Relaxed structures from a DFT study of an O vacancy near the interface of amorphous HfO2 on amorphous InGa3Zn2O8

They can include metastable forms and reference structures, such as a clean host or a free molecule. Learned potentials proposed many of the starting structures, and made any amorphous part.

A periodic cell (Ga30Hf40In10O159Zn20), relaxed in HSE06:
259
Lattice="11 0 0 0 11 0 0 0 25.96" pbc="T T T"
O 8.083 0.955 0.075
Ga 0.639 4.926 0.305
O 5.918 8.82 0.258
O 0.558 1.259 0.42
O 4.144 0.105 0.642
O 4.266 5.933 0.622
O 0.44 8.03 0.644
Ga 1.822 9.246 0.586
O 8.36 8.479 0.705
Zn 4.524 2.008 0.913
O 3.454 8.497 0.885
O 9.999 5.948 1.088
In 9.687 2.237 1.168
In 9.984 9.799 1.511
Zn 6.822 7.515 1.562
Zn 7.119 1.08 1.719
O 7.069 5.555 1.717
O 1.616 5.501 1.787
Ga 4.747 9.71 1.807
O 1.16 10.305 1.981
Ga 1.318 1.236 2.203
O 2.972 2.068 2.16
In 3.462 6.655 2.444
Ga 0.352 6.935 2.418
O 9.351 0.539 2.48
O 5.76 2.165 2.519
O 0.366 2.872 2.473
O 8.591 3.465 2.542
Ga 8.845 5.349 2.536
O 6.424 10.439 2.497
Zn 2.516 3.864 2.634
Zn 5.981 4.112 2.855
O 5.234 7.864 2.86
O 10.078 8.256 2.914
O 1.873 7.905 3.005
O 4.181 4.766 3.371
O 3.745 10.269 3.363
Zn 4.203 1.225 3.566
O 10.512 5.623 3.561
Ga 1.985 9.682 3.671
Ga 0.146 3.978 3.942
O 1.2 0.585 4.113
O 8.116 6.254 4.123
Ga 6.833 10.594 4.249
Zn 8.289 2.67 4.316
O 1.849 3.989 4.596
In 10.086 10.96 4.631
Ga 5.532 7.851 4.659
In 9.062 8.095 4.661
O 6.684 3.72 4.811
O 3.242 6.625 4.899
O 7.083 8.886 4.862
O 8.037 0.846 5.057
O 10.045 3.111 5.129
O 3.747 2.104 5.199
Ga 3.395 4.825 5.169
Ga 7.3 5.311 5.472
O 1.655 9.188 5.473
O 5.671 0.217 5.562
O 5.872 6.402 5.69
In 1.943 1.411 5.937
Zn 5.243 2.914 6.056
Ga 2.699 7.836 6.087
O 4.503 8.576 6.208
O 9.824 7.917 6.564
O 0.023 0.412 6.716
Ga 7.153 0.621 6.814
O 4.171 4.45 6.824
Zn 0.157 9.349 6.779
Ga 4.65 10.316 6.798
Ga 10.54 3.494 6.853
O 1.229 2.861 7.244
O 8.044 5.159 7.162
O 3.049 0.036 7.291
O 10.638 5.244 7.302
O 6.447 2.228 7.432
Zn 5.675 7.252 7.367
Ga 9.226 6.57 7.645
O 9.348 2.496 7.821
O 2.068 7.432 7.751
O 8.482 10.714 7.787
O 6.026 10.453 8.041
Ga 9.961 0.773 8.216
O 7.444 7.584 8.217
Zn 0.985 5.9 8.385
In 7.752 3.572 8.629
Ga 4.265 4.659 8.721
O 0.555 9.727 8.709
Ga 7.576 9.364 8.787
Ga 2.303 10.364 8.849
O 4.595 6.657 8.855
Zn 1.813 2.659 8.995
Zn 5.48 1.602 9.07
O 3.837 2.87 9.158
O 10.256 6.879 9.286
Ga 2.925 7.404 9.449
O 6.084 4.63 9.459
O 3.578 9.195 9.52
O 2.46 5.454 9.625
O 2.003 0.793 9.932
Ga 10.816 8.667 10.042
O 9.923 0.954 10.084
O 7.174 2.056 10.067
In 6.371 6.637 10.121
O 9.02 9.274 10.129
O 6.459 8.926 10.349
O 8.882 4.167 10.481
O 4.849 0.632 10.578
O 1.46 7.826 10.635
O 1.156 3.145 10.737
Ga 9.573 5.87 10.731
Ga 4.874 9.841 10.747
Ga 8.306 0.942 11.007
Zn 0.537 0.435 11.108
In 3.399 1.972 11.161
O 8.139 6.861 11.162
Ga 1.893 4.777 11.415
Zn 7.287 3.485 11.565
Ga 7.972 8.822 11.641
O 3.588 3.993 11.708
O 0.03 5.33 11.697
O 5.152 6.692 11.82
O 0.181 9.6 11.856
In 10.322 3.13 12.008
O 7.681 10.688 12.195
O 4.598 9.369 12.448
O 8.399 2.092 12.498
Ga 4.761 5.088 12.507
Ga 1.217 8.037 12.511
O 0.082 1.295 12.812
O 2.93 0.949 12.902
O 2.169 6.327 12.86
O 6.252 4.135 12.966
Zn 5.763 8.014 13.224
O 1.344 3.744 13.313
O 7.656 8.256 13.335
O 10.653 7.419 13.393
Zn 10.492 10.411 13.478
Zn 3.495 10.21 13.677
O 9.772 4.195 13.789
Hf 0.299 5.534 13.866
Hf 7.484 0.774 14.1
Hf 1.657 1.966 14.055
O 2.171 8.633 14.082
O 4.348 5.288 14.354
Zn 8.969 7.496 14.524
O 5.829 2.033 14.692
Hf 3.208 6.939 14.746
O 9.013 10.678 14.72
Hf 5.747 4.022 15.031
O 4.957 7.952 14.987
O 0.606 10.768 15.083
O 8.564 2.124 15.331
O 6.172 10.616 15.313
O 3.154 2.535 15.406
O 1.695 5.672 15.396
O 7.339 5.045 15.594
O 10.082 5.986 15.582
O 3.361 10.617 15.568
O 0.528 2.176 15.731
Hf 9.161 4.105 15.774
Hf 10.029 0.854 16.108
Hf 4.648 1.051 16.076
O 7.957 7.937 16.135
Hf 1.634 9.491 16.241
Hf 6.163 8.838 16.49
O 2.753 7.709 16.639
O 0.029 8.134 16.716
Hf 1.898 3.132 17.041
O 5.436 3.914 17.034
O 10.973 4.137 16.99
Hf 0.677 6.23 17.095
O 10.132 10.374 17.495
O 5.893 1.147 17.642
O 5.505 7.08 17.556
O 8.505 4.23 17.69
Hf 9.137 8.505 17.723
O 3.497 1.984 17.818
Hf 6.891 5.525 17.817
O 9.576 1.78 17.893
O 7.495 9.703 17.928
O 2.197 10.225 17.948
O 2.165 4.9 18.014
O 4.979 9.546 18.107
O 1.102 2.058 18.53
Hf 3.726 7.923 18.517
O 8.244 6.836 18.661
Hf 5.251 2.815 18.83
Hf 10.143 3.6 18.878
O 10.746 5.756 18.897
O 1.649 7.489 18.972
Hf 6.327 10.895 19.248
Hf 9.966 0.334 19.3
Hf 2.533 0.745 19.268
O 6.263 4.582 19.445
O 10.103 8.5 19.546
O 3.832 6.272 19.692
O 6.843 2.007 19.83
O 4.487 0.926 19.95
Hf 1.716 5.631 19.955
O 0.772 10.81 20.078
O 8.263 10.774 20.148
O 8.888 4.489 20.223
O 3.183 9.075 20.274
O 9.913 2.031 20.395
O 0.674 3.954 20.43
Hf 9.403 6.497 20.436
O 4.218 3.493 20.504
Hf 0.935 8.801 20.503
O 6.122 9.806 21.063
O 2.237 1.727 21.177
Hf 7.467 3.398 21.154
O 0.34 6.839 21.227
Hf 4.572 5.384 21.398
O 8.04 7.718 21.37
Hf 0.417 2.347 21.66
O 2.543 5.796 21.818
Hf 4.419 9.153 21.872
Hf 8.153 9.687 21.885
O 10.191 9.746 21.904
O 6.516 4.953 22.033
Hf 4.074 2.105 22.076
O 5.254 7.251 22.06
O 9.073 5.683 22.423
O 4.11 0.077 22.516
O 6.11 2.23 22.5
O 1.7 8.761 22.472
O 8.692 2.861 22.721
O 4.05 4.045 23
Hf 7.251 6.63 22.988
Hf 1.325 6.803 23.17
O 0.405 0.972 23.308
O 0.369 3.542 23.254
O 8.18 0.072 23.421
O 7.478 8.608 23.713
Hf 0.198 9.948 23.668
O 10.721 7.967 23.802
O 4.268 9.011 23.933
Hf 9.495 4.384 23.955
O 3.074 1.764 24.147
Hf 7.309 1.813 24.057
O 2.917 6.562 24.39
O 5.743 6.064 24.525
Hf 3.919 10.921 24.578
O 5.971 0.291 24.703
O 0.139 5.792 24.662
O 8.375 6.105 24.748
Hf 1.153 2.249 24.763
Hf 3.916 4.603 24.934
O 1.905 10.125 24.927
O 7.947 3.509 25.017
Hf 7.549 9.949 25.204
Hf 4.536 7.535 25.281
O 9.812 9.814 25.257
Hf 9.781 7.409 25.48
O 2.15 3.9 25.583
O 5.24 3.356 25.721
O 10.512 3.493 25.671
Zn 6.812 4.85 25.845

A periodic cell (Ga30Hf40In10O159Zn20, charge +1, net moment 1 μB), relaxed in HSE06:
259
Lattice="11 0 0 0 11 0 0 0 25.96" pbc="T T T"
O 8.124 0.942 0.137
Ga 0.647 4.921 0.317
O 5.931 8.809 0.266
O 0.541 1.246 0.408
O 4.263 5.933 0.628
Ga 1.827 9.246 0.593
O 4.153 0.116 0.652
O 0.406 8.066 0.702
O 8.382 8.477 0.767
Zn 4.435 2.05 0.873
O 3.46 8.5 0.884
O 9.991 5.989 1.142
In 9.674 2.206 1.157
In 10.009 9.786 1.531
Zn 6.932 1.138 1.577
Zn 6.816 7.496 1.553
O 7.05 5.53 1.699
O 1.591 5.503 1.814
Ga 4.752 9.707 1.804
O 1.2 10.317 1.996
Ga 1.308 1.238 2.174
O 2.951 2.077 2.154
In 3.462 6.654 2.443
O 5.699 2.209 2.497
O 0.362 2.881 2.462
O 8.59 3.435 2.532
Ga 8.822 5.306 2.504
Ga 0.344 6.945 2.454
O 6.429 10.481 2.468
O 9.528 0.524 2.563
Zn 2.496 3.865 2.642
Zn 5.933 4.146 2.823
O 5.241 7.868 2.861
O 1.886 7.9 3.003
O 10.171 8.368 3.074
O 4.15 4.772 3.377
O 3.763 10.262 3.371
Zn 4.197 1.221 3.538
O 10.48 5.623 3.61
Ga 1.999 9.675 3.666
Ga 0.135 3.967 3.939
O 1.262 0.628 4.127
O 8.053 6.163 4.089
Ga 6.864 10.594 4.211
Zn 8.22 2.678 4.288
In 10.178 0.383 4.64
O 1.829 3.948 4.624
Ga 5.553 7.877 4.655
In 9.032 7.91 4.65
O 6.646 3.703 4.803
O 7.151 8.877 4.794
O 3.204 6.608 4.906
O 8.066 0.826 5.039
O 10.078 2.948 5.092
O 3.794 2.105 5.181
Ga 3.373 4.818 5.176
O 5.709 0.182 5.547
Ga 7.248 5.278 5.491
O 1.633 9.188 5.456
O 5.873 6.428 5.692
In 2.013 1.45 5.945
Zn 5.247 2.914 6.083
Ga 2.685 7.839 6.076
O 4.5 8.58 6.178
O 9.802 7.933 6.532
O 10.989 0.396 6.677
Ga 7.15 0.592 6.82
Ga 10.532 3.47 6.834
O 4.169 4.448 6.821
Zn 0.154 9.348 6.763
Ga 4.654 10.313 6.786
O 8.051 5.135 7.144
O 10.638 5.238 7.218
O 3.052 0.035 7.279
O 1.21 2.828 7.255
O 6.457 2.205 7.43
Zn 5.654 7.255 7.378
Ga 9.211 6.57 7.633
O 2.047 7.442 7.738
O 9.341 2.476 7.802
O 8.486 10.686 7.772
O 6.026 10.427 8.03
Ga 9.951 0.75 8.222
O 7.449 7.569 8.193
Zn 0.969 5.888 8.348
In 7.755 3.56 8.639
Ga 4.25 4.658 8.725
O 0.54 9.749 8.69
Ga 7.576 9.342 8.786
Ga 2.302 10.368 8.847
O 4.581 6.657 8.858
Zn 1.804 2.66 9.01
Zn 5.478 1.61 9.076
O 3.83 2.864 9.147
O 10.254 6.857 9.248
O 6.077 4.629 9.432
Ga 2.905 7.399 9.438
O 3.569 9.19 9.509
O 2.44 5.445 9.599
O 1.998 0.793 9.928
Ga 10.817 8.675 10.033
O 9.917 0.943 10.08
O 7.169 2.053 10.072
In 6.362 6.622 10.13
O 9.02 9.258 10.117
O 6.457 8.912 10.339
O 8.877 4.162 10.47
O 4.838 0.621 10.562
O 1.442 7.822 10.62
O 1.145 3.145 10.741
Ga 9.573 5.864 10.716
Ga 4.87 9.83 10.74
Ga 8.303 0.939 11.012
Zn 0.537 0.44 11.114
O 8.142 6.859 11.143
In 3.401 1.968 11.164
Ga 1.885 4.78 11.414
Zn 7.295 3.485 11.581
Ga 7.973 8.816 11.639
O 3.586 3.998 11.685
O 0.022 5.332 11.693
O 5.148 6.686 11.824
O 0.18 9.601 11.848
In 10.324 3.131 12.024
O 7.683 10.68 12.192
O 4.599 9.364 12.442
O 8.403 2.09 12.498
Ga 4.75 5.083 12.512
Ga 1.213 8.037 12.507
O 0.084 1.292 12.815
O 2.165 6.326 12.847
O 2.933 0.949 12.903
O 6.243 4.13 12.968
Zn 5.763 8.012 13.226
O 1.341 3.744 13.311
O 7.656 8.244 13.329
O 10.651 7.422 13.392
Zn 10.496 10.405 13.48
Zn 3.497 10.207 13.675
O 9.767 4.2 13.792
Hf 0.297 5.538 13.866
Hf 7.485 0.771 14.108
Hf 1.661 1.966 14.059
O 2.172 8.633 14.075
O 4.342 5.286 14.356
Zn 8.967 7.495 14.526
O 5.832 2.035 14.701
Hf 3.209 6.945 14.746
O 9.016 10.677 14.721
Hf 5.745 4.024 15.038
O 4.96 7.952 14.99
O 0.611 10.771 15.082
O 8.566 2.124 15.332
O 6.175 10.616 15.316
O 3.158 2.536 15.408
O 1.694 5.679 15.393
O 7.338 5.045 15.6
O 10.082 5.987 15.583
O 3.363 10.615 15.567
O 0.532 2.179 15.734
Hf 9.161 4.106 15.778
Hf 10.033 0.855 16.107
Hf 4.648 1.048 16.078
O 7.961 7.941 16.139
Hf 1.636 9.495 16.244
Hf 6.167 8.84 16.493
O 2.756 7.713 16.64
O 0.031 8.136 16.72
Hf 1.902 3.135 17.044
O 5.438 3.922 17.043
O 10.977 4.141 16.991
Hf 0.679 6.232 17.093
O 10.139 10.377 17.497
O 5.893 1.147 17.648
O 5.509 7.085 17.56
O 8.508 4.235 17.697
Hf 9.143 8.509 17.725
O 3.499 1.983 17.821
Hf 6.893 5.53 17.822
O 9.581 1.787 17.892
O 7.501 9.709 17.933
O 2.168 4.904 18.016
O 2.201 10.226 17.953
O 4.984 9.552 18.114
O 1.104 2.065 18.538
Hf 3.731 7.929 18.516
O 8.249 6.841 18.667
Hf 5.253 2.817 18.828
Hf 10.15 3.607 18.878
O 10.753 5.76 18.902
O 1.655 7.495 18.978
Hf 6.333 10.897 19.25
Hf 9.968 0.342 19.298
Hf 2.533 0.748 19.27
O 6.269 4.585 19.456
O 10.107 8.501 19.552
O 3.839 6.278 19.692
O 6.847 2.01 19.83
O 4.485 0.935 19.966
Hf 1.724 5.636 19.955
O 0.771 10.813 20.082
O 8.899 4.499 20.23
O 8.271 10.776 20.158
O 3.189 9.081 20.282
O 9.913 2.04 20.397
O 0.68 3.961 20.44
Hf 9.409 6.505 20.435
O 4.215 3.498 20.498
Hf 0.941 8.805 20.502
Hf 7.475 3.406 21.143
O 6.13 9.811 21.072
O 2.234 1.726 21.189
O 0.345 6.844 21.234
Hf 4.581 5.386 21.39
O 8.042 7.721 21.381
Hf 0.415 2.358 21.66
O 2.554 5.806 21.821
Hf 4.428 9.154 21.873
Hf 8.16 9.687 21.889
O 10.194 9.745 21.917
O 6.521 4.951 22.042
Hf 4.077 2.102 22.058
O 5.265 7.254 22.065
O 9.08 5.69 22.441
O 4.126 0.081 22.532
O 6.117 2.227 22.497
O 1.701 8.765 22.48
O 8.698 2.867 22.721
O 4.047 4.037 22.992
Hf 7.255 6.628 22.99
Hf 1.326 6.808 23.167
O 0.404 0.978 23.315
O 0.371 3.551 23.267
O 8.187 0.067 23.44
O 7.507 8.595 23.742
Hf 0.203 9.952 23.669
O 10.733 7.972 23.822
O 4.282 9.014 23.939
Hf 7.312 1.812 24.036
Hf 9.497 4.381 23.963
O 3.074 1.761 24.173
O 2.918 6.562 24.395
O 5.738 6.059 24.525
Hf 3.927 10.92 24.584
O 5.995 0.303 24.746
O 0.139 5.807 24.696
Hf 1.153 2.254 24.761
O 8.373 6.095 24.773
Hf 3.91 4.609 24.915
O 1.913 10.12 24.935
O 7.954 3.483 25.029
Hf 7.568 9.94 25.22
Hf 4.538 7.533 25.279
O 9.805 9.803 25.269
Hf 9.775 7.412 25.484
O 2.155 3.901 25.597
O 5.236 3.362 25.707
O 10.511 3.505 25.692
Zn 6.803 4.836 25.82

A periodic cell (Ga30Hf40In10O160Zn20), relaxed in r2SCAN:
260
Lattice="11 0 0 0 11 0 0 0 25.96" pbc="T T T"
O 8.085 0.972 0.098
Ga 0.632 4.916 0.302
O 5.864 8.862 0.286
O 0.588 1.261 0.382
O 4.111 0.126 0.648
O 8.296 8.484 0.645
Ga 1.781 9.266 0.615
O 4.241 5.941 0.658
O 0.437 8.006 0.664
Zn 4.504 2.036 0.864
O 3.403 8.493 0.947
In 9.669 2.22 1.124
O 10.002 5.862 1.052
Zn 7.016 1.14 1.645
Zn 6.803 7.535 1.559
In 9.933 9.753 1.65
O 7.049 5.575 1.7
O 1.604 5.509 1.809
Ga 4.718 9.73 1.826
O 1.095 10.319 2.014
Ga 1.353 1.252 2.142
O 2.987 2.116 2.119
O 0.336 2.853 2.446
Ga 0.317 6.909 2.416
O 9.393 0.577 2.534
O 5.732 2.224 2.505
O 8.569 3.467 2.509
Ga 8.828 5.361 2.521
In 3.412 6.715 2.505
O 6.419 10.489 2.49
Zn 2.547 3.897 2.618
O 9.778 7.975 2.712
Zn 5.941 4.181 2.806
O 5.234 7.895 2.884
O 1.753 7.938 3.094
O 3.694 10.298 3.349
O 4.172 4.801 3.382
Zn 4.197 1.226 3.532
O 10.488 5.589 3.599
Ga 1.894 9.732 3.751
Ga 0.163 3.954 3.919
O 1.32 0.717 4.097
O 8.06 6.176 4.122
Zn 8.154 2.697 4.227
Ga 6.894 10.601 4.229
In 10.217 0.687 4.617
O 1.855 3.932 4.591
Ga 5.633 7.883 4.665
In 9.132 7.963 4.654
O 10.32 9.68 4.677
O 6.624 3.711 4.802
O 7.192 8.893 4.821
O 3.15 6.594 4.908
O 8.075 0.871 5.038
O 10.076 2.938 5.077
O 3.823 2.148 5.157
Ga 3.394 4.803 5.187
Ga 7.257 5.28 5.493
O 5.731 0.186 5.567
O 1.875 9.34 5.592
O 5.841 6.394 5.679
In 2.069 1.453 5.979
Zn 5.27 2.911 6.091
Ga 2.736 7.841 6.108
O 4.569 8.559 6.222
Zn 0.088 9.418 6.52
O 9.828 7.838 6.586
O 0.089 0.549 6.681
Ga 7.206 0.603 6.821
O 4.189 4.443 6.842
Ga 4.687 10.303 6.81
Ga 10.563 3.405 6.852
O 1.309 2.945 7.238
O 8.006 5.112 7.173
O 10.605 5.168 7.271
O 3.152 0.129 7.356
O 6.471 2.202 7.432
Zn 5.654 7.21 7.378
Ga 9.207 6.519 7.646
O 2.063 7.388 7.746
O 8.544 10.652 7.737
O 9.362 2.417 7.809
O 6.068 10.451 8.064
Ga 10.034 0.679 8.239
O 7.428 7.544 8.22
Zn 0.986 5.837 8.317
In 7.773 3.527 8.634
O 0.475 9.784 8.609
Ga 4.259 4.63 8.75
Ga 7.581 9.335 8.774
Ga 2.267 10.348 8.8
O 4.585 6.621 8.868
Zn 1.792 2.646 9.005
Zn 5.471 1.549 9.054
O 3.836 2.833 9.148
O 10.26 6.842 9.262
Ga 2.905 7.376 9.443
O 6.086 4.583 9.505
O 3.563 9.177 9.463
O 2.431 5.431 9.622
O 1.976 0.764 9.913
Ga 10.802 8.662 9.958
O 9.931 0.944 10.102
O 7.166 2.011 10.055
In 6.376 6.614 10.124
O 9.009 9.26 10.112
O 6.448 8.9 10.351
O 8.876 4.147 10.476
O 4.848 0.604 10.583
O 1.433 7.857 10.6
O 1.166 3.11 10.749
Ga 9.576 5.858 10.721
Ga 4.846 9.807 10.727
Ga 8.3 0.908 11.006
Zn 0.548 0.42 11.135
In 3.388 1.952 11.153
O 8.148 6.848 11.18
Ga 1.886 4.762 11.422
Zn 7.232 3.463 11.53
Ga 7.969 8.798 11.647
O 3.594 3.989 11.69
O 0.023 5.307 11.69
O 5.133 6.699 11.814
O 0.15 9.602 11.858
In 10.287 3.114 11.992
O 7.684 10.656 12.201
O 4.539 9.337 12.431
O 8.353 2.08 12.493
Ga 4.758 5.088 12.497
Ga 1.184 8.05 12.492
O 0.047 1.292 12.821
O 2.15 6.34 12.839
O 2.904 0.929 12.9
O 6.256 4.141 12.962
Zn 5.735 8.014 13.219
O 1.347 3.746 13.308
O 7.626 8.242 13.35
O 10.619 7.41 13.375
Zn 10.449 10.395 13.474
Zn 3.475 10.2 13.681
O 9.755 4.184 13.788
Hf 0.277 5.53 13.858
Hf 7.462 0.782 14.091
Hf 1.637 1.963 14.052
O 2.133 8.637 14.085
O 4.326 5.291 14.344
Zn 8.946 7.479 14.524
O 5.802 2.038 14.681
Hf 3.184 6.945 14.734
O 8.986 10.673 14.727
Hf 5.729 4.029 15.025
O 4.929 7.967 14.983
O 0.59 10.782 15.064
O 8.531 2.133 15.323
O 6.146 10.617 15.301
O 3.135 2.536 15.405
O 1.675 5.665 15.387
O 7.318 5.065 15.582
O 10.057 5.993 15.576
O 3.338 10.613 15.57
O 0.5 2.192 15.724
Hf 9.132 4.112 15.771
Hf 10.008 0.865 16.096
Hf 4.627 1.053 16.07
O 7.934 7.933 16.134
Hf 1.595 9.497 16.233
Hf 6.147 8.852 16.478
O 2.717 7.705 16.634
O 0.001 8.137 16.7
Hf 1.877 3.132 17.044
O 5.414 3.932 17.032
O 10.949 4.147 16.992
Hf 0.663 6.239 17.087
O 5.473 7.104 17.548
O 10.156 10.385 17.482
O 5.885 1.169 17.632
O 8.467 4.245 17.692
Hf 9.124 8.518 17.715
O 3.479 1.981 17.821
Hf 6.857 5.558 17.816
O 9.54 1.795 17.879
O 7.497 9.737 17.913
O 2.152 4.903 18.014
O 2.194 10.196 17.956
O 4.969 9.578 18.101
O 1.077 2.035 18.523
Hf 3.691 7.967 18.506
O 8.217 6.859 18.662
Hf 5.229 2.837 18.824
Hf 10.11 3.62 18.871
O 10.72 5.778 18.888
O 1.62 7.514 18.977
Hf 6.317 10.918 19.242
Hf 9.951 0.351 19.284
Hf 2.529 0.73 19.269
O 6.212 4.636 19.457
O 10.08 8.526 19.545
O 3.811 6.314 19.679
O 6.835 2.043 19.816
O 4.484 0.939 19.953
Hf 1.702 5.651 19.952
O 0.746 10.832 20.089
O 8.863 4.517 20.219
O 8.251 10.799 20.152
O 3.158 9.126 20.276
O 9.876 2.053 20.386
O 0.66 3.963 20.409
Hf 9.385 6.522 20.435
O 4.179 3.504 20.492
Hf 0.912 8.824 20.519
O 6.105 9.822 21.058
O 2.229 1.727 21.172
Hf 7.466 3.409 21.159
O 0.318 6.852 21.231
Hf 4.574 5.396 21.365
O 8.021 7.741 21.37
Hf 0.404 2.35 21.636
O 2.538 5.813 21.812
Hf 4.404 9.16 21.873
Hf 8.14 9.71 21.888
O 10.177 9.743 21.921
O 6.507 4.957 22.047
O 5.249 7.259 22.046
Hf 4.059 2.117 22.075
O 9.063 5.703 22.421
O 4.106 0.085 22.518
O 6.099 2.233 22.494
O 1.689 8.77 22.485
O 8.688 2.871 22.719
O 4.046 4.067 22.995
Hf 7.233 6.65 22.987
O 0.373 3.562 23.218
Hf 1.314 6.813 23.171
O 0.395 0.976 23.293
O 8.184 0.098 23.435
O 7.439 8.636 23.708
Hf 0.169 9.963 23.704
O 10.692 7.974 23.817
Hf 9.495 4.399 23.946
O 4.26 9.01 23.942
O 3.08 1.777 24.136
Hf 7.29 1.834 24.058
O 2.901 6.576 24.401
O 5.723 6.096 24.541
Hf 3.909 10.921 24.578
O 5.959 0.316 24.725
Hf 1.157 2.264 24.73
O 0.136 5.791 24.652
O 8.357 6.118 24.749
Hf 3.918 4.625 24.929
O 1.895 10.117 24.941
O 7.952 3.519 25.025
Hf 7.543 9.957 25.209
Hf 4.504 7.548 25.321
O 9.813 9.837 25.305
Hf 9.775 7.412 25.501
O 10.518 3.473 25.631
O 2.155 3.913 25.584
O 5.261 3.362 25.685
Zn 6.824 4.882 25.825
